Relaxed surfaces of Tm5In3 (P63/mcm)

Miller indices refer to the conventional cell with roughly a = 8.9 Å, c = 6.6 Å. A slab's termination, or an adsorbate's site, needn't be the most stable one. Unless it was free, the lattice is the bulk crystal's, which may come from another functional.

A (0001) slab (24 In and 40 Tm atoms), relaxed in r2SCAN with the first 28 atoms held:
64
Lattice="8.8865 0 0 0 15.3919 0 0 0 28.1935" pbc="T T F"
In 3.565 0 12.485
Tm 6.776 0 12.485
Tm 1.055 1.828 12.485
In 7.104 3.087 12.485
In 2.661 4.609 12.485
Tm 5.499 5.868 12.485
Tm 2.332 7.696 12.485
In 8.008 7.696 12.485
Tm 5.499 9.524 12.485
In 2.661 10.783 12.485
In 7.104 12.305 12.485
Tm 1.055 13.564 12.485
Tm 4.443 2.565 14.097
Tm 0 5.131 14.097
Tm 0 10.261 14.097
Tm 4.443 12.827 14.097
Tm 2.111 0 15.708
In 5.322 0 15.708
Tm 7.831 1.828 15.708
In 1.782 3.087 15.708
In 6.226 4.609 15.708
Tm 3.388 5.868 15.708
In 0.878 7.696 15.708
Tm 6.554 7.696 15.708
Tm 3.388 9.524 15.708
In 6.226 10.783 15.708
In 1.782 12.305 15.708
Tm 7.831 13.564 15.708
Tm 8.793 5.094 7.701
Tm 8.793 10.298 7.701
In 0.951 7.696 8.952
In 1.671 3.081 9.157
In 6.223 4.691 9.247
In 6.223 10.701 9.247
In 1.671 12.311 9.157
Tm 3.35 5.827 9.476
Tm 6.677 7.696 9.538
Tm 3.35 9.565 9.476
Tm 2.113 0 9.567
In 5.249 0 9.644
Tm 7.746 1.941 9.63
Tm 7.746 13.451 9.63
Tm 4.35 2.688 10.663
Tm 4.35 12.703 10.663
Tm 0.044 5.184 10.838
Tm 0.044 10.208 10.838
Tm 4.399 2.512 17.355
Tm 4.399 12.88 17.355
Tm 0.093 5.008 17.531
Tm 0.093 10.384 17.531
In 8.081 7.696 18.549
Tm 5.584 5.755 18.563
Tm 2.33 7.696 18.627
Tm 5.584 9.637 18.563
Tm 6.653 0 18.656
Tm 1.093 1.869 18.717
Tm 1.093 13.523 18.717
In 7.107 3.005 18.947
In 7.107 12.387 18.947
In 2.772 4.615 19.036
In 2.772 10.777 19.036
In 3.493 0 19.242
Tm 4.537 2.602 20.493
Tm 4.537 12.79 20.493

A (11-22) slab (24 In and 40 Tm atoms), relaxed in r2SCAN with the first 32 atoms held:
64
Lattice="10.9786 0 0 0 15.3919 0 0 0 24.7049" pbc="T T F"
In 4.021 7.696 10.259
Tm 9.367 5.868 10.363
Tm 9.367 9.524 10.363
In 3.289 3.087 10.79
In 3.289 12.305 10.79
Tm 3.023 0 10.983
Tm 0.189 2.565 11.048
Tm 5.678 5.131 11.048
Tm 5.678 10.261 11.048
Tm 0.189 12.827 11.048
Tm 8.333 0 11.113
In 8.068 3.087 11.306
In 8.068 12.305 11.306
Tm 1.99 5.868 11.733
Tm 1.99 9.524 11.733
In 7.336 7.696 11.837
In 0.424 0 12.868
Tm 5.77 1.828 12.972
Tm 5.77 13.564 12.972
In 10.671 4.609 13.399
In 10.671 10.783 13.399
Tm 10.405 7.696 13.592
Tm 2.082 2.565 13.657
Tm 7.571 5.131 13.657
Tm 4.737 7.696 13.722
Tm 7.571 10.261 13.657
Tm 2.082 12.827 13.657
In 4.471 4.609 13.915
In 4.471 10.783 13.915
Tm 9.372 1.828 14.342
Tm 9.372 13.564 14.342
In 3.739 0 14.446
In 7.951 0 7.937
Tm 2.143 1.865 8.148
Tm 2.143 13.527 8.148
Tm 9.244 2.725 8.332
In 6.896 4.618 8.31
In 6.896 10.774 8.31
Tm 9.244 12.667 8.332
Tm 3.748 5.182 8.49
Tm 3.748 10.21 8.49
In 0.766 4.615 8.666
Tm 6.817 7.696 8.706
In 0.766 10.777 8.666
Tm 0.963 7.696 8.843
In 10.857 0 9.005
Tm 5.743 1.816 9.307
Tm 5.743 13.576 9.307
Tm 2.017 5.88 15.398
Tm 2.017 9.511 15.398
In 7.882 7.696 15.699
Tm 6.797 0 15.862
Tm 0.943 0 15.999
In 6.994 3.081 16.039
In 6.994 12.311 16.039
Tm 4.012 2.514 16.215
Tm 4.012 12.878 16.215
In 0.864 3.078 16.395
Tm 9.495 4.971 16.373
Tm 9.495 10.421 16.373
In 0.864 12.314 16.395
Tm 5.617 5.831 16.557
Tm 5.617 9.561 16.557
In 10.787 7.696 16.768

A (21-31) slab (24 In and 40 Tm atoms), relaxed in r2SCAN with the first 28 atoms held:
64
Lattice="10.9786 0 0 3.9746 15.1464 0 0 0 25.104" pbc="T T F"
Tm 3.878 7.081 10.63
Tm 9.464 13.843 10.784
Tm 11.071 0.729 11.127
In 5.182 10.335 11.088
In 12.564 13.356 11.103
Tm 12.109 4.438 11.193
Tm 6.441 4.55 11.259
Tm 7.479 8.26 11.325
In 9.96 10.78 11.35
In 6.364 13.8 11.365
Tm 13.06 10.292 11.668
Tm 3.693 1.908 11.823
Tm 7.382 0.944 12.11
In 9.51 6.062 12.151
In 12.825 7.421 12.953
Tm 3.975 12.54 12.994
Tm 7.663 11.575 13.281
Tm 9.275 3.191 13.436
In 8.968 14.83 13.739
In 1.396 2.704 13.754
Tm 3.878 5.223 13.779
Tm 4.916 8.933 13.845
Tm 10.226 9.045 13.911
In 9.771 0.128 14.001
In 6.175 3.148 14.016
Tm 11.265 12.755 13.977
Tm 5.867 14.787 14.32
Tm 7.479 6.403 14.474
In 9.488 13.978 7.712
Tm 7.348 3.391 7.864
Tm 11.142 2.783 8.221
Tm 5.801 9.066 8.324
In 12.288 5.731 8.436
In 6.109 6.067 8.632
In 8.993 9.173 8.644
Tm 8.378 0.075 8.722
Tm 11.265 11.504 8.667
Tm 2.77 0.171 8.815
In 2.818 9.573 8.763
Tm 3.766 3.937 8.941
Tm 9.162 5.933 9.021
Tm 7.555 11.77 9.325
Tm 3.995 12.618 9.277
In 5.602 1.502 9.407
In 9.089 3.001 10.35
Tm 11.324 7.999 10.299
Tm 11.011 5.484 14.805
In 13.247 10.482 14.754
In 5.754 11.981 15.697
Tm 7.361 0.866 15.827
Tm 3.802 1.713 15.779
Tm 2.195 7.551 16.083
Tm 7.591 9.546 16.163
In 8.539 3.91 16.341
Tm 8.586 13.312 16.289
Tm 11.071 1.979 16.437
Tm 13.958 13.408 16.382
In 2.363 4.311 16.46
In 5.248 7.416 16.472
In 10.047 7.752 16.668
Tm 5.556 4.418 16.78
Tm 11.194 10.7 16.883
Tm 4.009 10.092 17.24
In 5.844 14.652 17.392

A (10-12) slab (24 In and 40 Tm atoms), relaxed in r2SCAN with the first 28 atoms held:
64
Lattice="8.8865 0 0 0 16.6874 0 0 0 26.6047" pbc="T T F"
Tm 7.831 4.799 11.11
Tm 5.499 13.143 11.11
Tm 4.443 0.124 11.32
Tm 0 8.468 11.32
Tm 2.111 3.113 11.816
In 5.322 3.113 11.816
Tm 2.332 11.457 11.816
In 8.008 11.457 11.816
Tm 4.443 6.102 12.311
Tm 0 14.446 12.311
Tm 7.831 1.427 12.522
Tm 5.499 9.771 12.522
In 1.782 0.266 13.008
In 2.661 8.609 13.008
In 7.104 7.206 13.596
In 6.226 15.55 13.596
Tm 1.055 6.045 14.083
Tm 3.388 14.388 14.083
Tm 4.443 1.37 14.293
Tm 0 9.713 14.293
In 3.565 4.358 14.789
Tm 6.776 4.358 14.789
In 0.878 12.702 14.789
Tm 6.554 12.702 14.789
Tm 4.443 7.347 15.284
Tm 0 15.691 15.284
Tm 1.055 2.672 15.495
Tm 3.388 11.016 15.495
In 7.137 4.922 7.898
In 6.192 13.265 7.898
Tm 0.146 7.242 8.256
Tm 4.297 15.585 8.256
Tm 0.928 3.571 8.512
Tm 3.515 11.915 8.512
In 3.423 1.813 8.767
In 1.02 10.157 8.767
Tm 6.582 1.995 9.096
Tm 6.748 10.339 9.096
Tm 4.383 4.709 9.244
Tm 0.06 13.052 9.244
Tm 1.05 0.197 9.849
In 6.248 7.31 9.777
Tm 3.393 8.541 9.849
In 7.082 15.654 9.777
In 1.811 5.908 10.471
In 2.632 14.251 10.471
In 7.075 1.564 16.134
In 6.255 9.908 16.134
In 2.639 0.161 16.828
Tm 7.836 7.274 16.755
In 1.804 8.505 16.828
Tm 5.493 15.618 16.755
Tm 4.503 2.763 17.361
Tm 8.827 11.107 17.361
Tm 2.304 5.476 17.509
Tm 2.139 13.82 17.509
In 5.464 5.658 17.837
In 7.866 14.002 17.837
Tm 7.958 3.9 18.092
Tm 5.371 12.244 18.092
Tm 8.74 0.23 18.349
Tm 4.589 8.574 18.349
In 1.749 2.55 18.707
In 2.694 10.894 18.707

A (10-10) slab (12 In and 20 Tm atoms), relaxed in r2SCAN with the first 12 atoms held:
32
Lattice="6.4467 0 0 0 8.8865 0 0 0 28.8638" pbc="T T F"
In 1.612 2.661 12.259
In 4.835 6.226 12.259
Tm 0 0 12.781
Tm 3.223 0 12.781
Tm 4.835 3.388 13.518
Tm 1.612 5.499 13.518
In 4.835 0.878 15.346
Tm 1.612 2.332 15.346
Tm 4.835 6.554 15.346
In 1.612 8.008 15.346
Tm 4.835 3.388 17.174
Tm 1.612 5.499 17.174
In 1.612 3.286 7.558
In 4.835 5.6 7.558
Tm 4.835 2.47 7.723
Tm 1.612 6.416 7.723
Tm 1.612 1.11 9.605
Tm 4.835 7.777 9.605
Tm 0 4.443 10.165
Tm 3.223 4.443 10.165
In 4.835 1.758 10.631
In 1.612 7.129 10.631
Tm 0 0 17.979
Tm 3.223 0 17.979
In 1.612 2.7 18.319
In 4.835 6.186 18.319
In 4.835 1.772 20.196
In 1.612 7.114 20.196
Tm 0 4.443 20.296
Tm 3.223 4.443 20.296
Tm 1.612 1.16 20.904
Tm 4.835 7.726 20.904

A (11-21) slab (18 In and 30 Tm atoms), relaxed in r2SCAN with the first 16 atoms held:
48
Lattice="10.9786 0 0 0.1891 10.977 0 0 0 25.3152" pbc="T T F"
Tm 3.883 3.816 11.308
In 5.914 1.484 11.579
In 1.585 5.887 11.579
In 6.364 6.255 11.941
Tm 9.464 5.705 12.132
Tm 5.867 9.364 12.132
In 8.968 8.814 12.323
In 9.229 2.609 12.685
In 2.767 9.182 12.685
Tm 0.281 0.276 12.955
Tm 3.883 1.253 13.916
Tm 1.32 3.86 13.916
Tm 7.571 0.248 13.961
Tm 6.63 3.953 14.007
Tm 4.067 6.561 14.007
Tm 0.378 7.566 13.961
Tm 0.586 0.576 7.997
In 9.12 2.536 8.221
In 2.692 9.075 8.221
Tm 5.745 1.846 8.437
In 2.788 2.74 8.368
Tm 1.945 5.712 8.437
In 5.02 4.934 8.571
In 9.948 5.502 9.058
In 5.672 9.852 9.058
Tm 7.696 7.564 9.51
Tm 8.58 0.286 10.283
Tm 7.438 3.905 10.338
Tm 4.033 7.369 10.338
Tm 0.434 8.574 10.283
Tm 2.916 0.347 10.461
Tm 0.397 2.91 10.461
Tm 7.59 7.461 14.845
In 9.627 5.129 15.145
In 5.294 9.537 15.145
In 10.039 9.867 15.558
Tm 9.634 2.034 15.762
Tm 2.2 9.597 15.762
In 1.768 1.738 16.218
Tm 4.084 4.014 16.395
In 6.558 2.039 16.5
In 2.152 6.522 16.5
Tm 7.58 4.899 17.319
Tm 10.159 7.401 17.307
Tm 5.029 7.495 17.319
Tm 7.574 10.03 17.307
Tm 4.25 0.407 17.464
Tm 0.481 4.243 17.464

A (20-21) slab (24 In and 40 Tm atoms), relaxed in r2SCAN with the first 22 atoms held:
64
Lattice="8.8865 0 0 4.4432 15.0156 0 0 0 28.1708" pbc="T T F"
Tm 5.499 1.144 11.69
Tm 8.886 2.906 11.883
In 6.226 4.557 12.261
In 7.104 8.105 12.606
Tm 4.443 9.756 12.984
Tm 7.831 11.518 13.177
Tm 2.332 0.207 13.259
In 8.008 0.207 13.259
Tm 3.388 3.912 13.342
Tm 8.886 5.674 13.535
In 2.661 7.325 13.913
In 10.669 10.873 14.258
Tm 4.443 12.524 14.636
Tm 9.942 14.286 14.829
Tm 6.554 2.975 14.911
In 9.765 2.975 14.911
Tm 5.499 6.68 14.994
Tm 8.886 8.442 15.187
In 6.226 10.093 15.565
In 7.104 13.641 15.91
Tm 8.886 0.276 16.288
Tm 3.388 2.038 16.481
In 1.796 0.062 7.868
Tm 4.604 1.292 8.188
Tm 1.153 3.142 8.448
In 5.211 7.388 8.476
Tm 10.974 7.209 8.593
Tm 4.639 12.327 8.687
Tm 9.783 10.875 8.759
In 10.685 13.799 8.869
In 7.012 2.974 9.428
Tm 4.285 4.39 9.513
In 3.541 9.658 9.836
Tm 7.738 6.186 9.992
Tm 6.756 9.711 10.069
Tm 8.641 0.168 10.193
Tm 7.857 13.449 10.15
In 2.671 1.678 10.587
In 1.702 5.413 10.942
Tm 4.41 6.943 11.435
Tm 9.925 8.782 11.554
Tm 11.034 12.473 11.634
In 5.325 12.539 11.655
Tm 2.296 5.725 16.537
In 8.005 5.659 16.516
Tm 3.405 9.416 16.616
Tm 8.92 11.256 16.736
In 11.628 12.785 17.229
In 6.215 1.504 17.583
Tm 9.132 3.015 17.977
Tm 5.473 4.749 18.021
Tm 6.573 8.488 18.102
Tm 5.591 12.012 18.179
In 9.789 8.54 18.335
In 1.875 0.208 18.743
Tm 9.045 13.808 18.658
In 2.645 4.399 19.302
Tm 3.547 7.324 19.412
Tm 8.69 5.871 19.484
Tm 11.243 10.989 19.578
Tm 7.734 0.041 19.723
In 8.119 10.81 19.695
Tm 4.283 1.891 19.983
In 7.091 3.121 20.303

A (21-32) slab (30 In and 50 Tm atoms), relaxed in r2SCAN with the first 30 atoms held:
80
Lattice="10.9786 0 0 3.4075 18.5965 0 0 0 25.3777" pbc="T T F"
In 5.797 8.268 10.743
Tm 7.101 2.495 10.988
Tm 6.912 16.284 11.096
In 9.132 4.835 11.182
Tm 8.897 7.98 11.249
In 11.997 8.557 11.17
Tm 10.601 17.278 11.249
Tm 10.79 2.269 11.969
In 9.393 10.991 12.048
Tm 12.493 11.568 11.969
In 12.258 14.713 12.036
Tm 3.5 3.264 12.122
Tm 3.31 17.053 12.23
In 4.615 11.28 12.475
Tm 6.063 5.82 12.635
Tm 11.731 5.893 12.743
In 2.2 0.434 12.902
Tm 6.912 13.258 13.148
In 8.4 0.723 13.329
Tm 3.315 8.45 13.256
In 8.943 15.598 13.342
Tm 5.3 0.146 13.409
Tm 7.004 9.444 13.409
Tm 8.897 3.734 14.128
Tm 10.601 13.032 14.128
In 5.797 3.157 14.208
In 8.661 6.879 14.195
Tm 3.31 14.026 14.282
Tm 10.693 9.219 14.389
In 1.018 3.446 14.635
Tm 5.195 8.516 7.738
Tm 7.216 17.774 7.793
In 1.962 8.384 7.901
In 4.809 11.892 7.979
Tm 7.001 0.502 8.19
In 8.184 8.352 8.276
Tm 6.976 14.214 8.259
In 9.537 16.044 8.503
Tm 9.674 3.021 8.698
Tm 4.404 3.141 8.691
In 4.763 16.365 8.915
Tm 10.561 10.296 9.001
Tm 10.818 6.507 9.072
In 12.715 12.649 9.063
Tm 12.675 15.771 9.079
Tm 6.93 5.582 9.157
In 1.514 3.898 9.723
Tm 1.674 0.748 9.799
In 9.518 0.253 9.884
Tm 3.437 10.072 9.934
Tm 7.009 11.102 10.014
Tm 3.45 6.321 10.116
In 4.753 0.588 10.374
Tm 9.693 13.674 10.534
Tm 4.347 13.76 10.616
Tm 5.875 16.551 14.762
Tm 11.508 16.636 14.844
In 2.062 11.126 15.004
Tm 3.365 5.393 15.262
Tm 10.784 0.612 15.364
Tm 3.378 1.642 15.444
In 8.276 11.461 15.494
Tm 5.141 10.966 15.579
In 5.301 7.816 15.655
Tm 10.863 6.132 16.221
Tm 6.976 5.207 16.306
Tm 8.526 14.539 16.299
In 8.486 17.661 16.314
Tm 7.233 1.418 16.377
In 5.459 13.946 16.462
Tm 2.411 8.573 16.687
Tm 8.12 8.693 16.679
In 11.664 14.266 16.875
In 9.609 3.362 17.102
Tm 3.247 16.097 17.119
Tm 10.793 11.212 17.188
In 5.413 18.418 17.398
In 4.853 3.33 17.477
Tm 1.62 3.198 17.639
Tm 3.006 12.536 17.585
